Relaxed structures from a DFT study of the gas-phase protolysis SiCl4 + CH3OH → SiCl3OCH3 + HCl

They can include metastable forms and fragments. Learned potentials proposed many of the starting structures.

A free molecule (1 C, 3 Cl, 3 H, 1 O and 1 Si atoms, singlet), relaxed in ωB97X-D3(BJ):
9
pbc="F F F"
C -0.471 -0.139 -1.341
H -1.477 0.23 -1.084
H -0.224 0.17 -2.366
H -0.462 -1.24 -1.284
O 0.509 0.42 -0.47
Si 0.525 0.207 1.125
Cl -1.184 0.909 1.965
Cl 2.11 1.205 1.866
Cl 0.674 -1.763 1.59
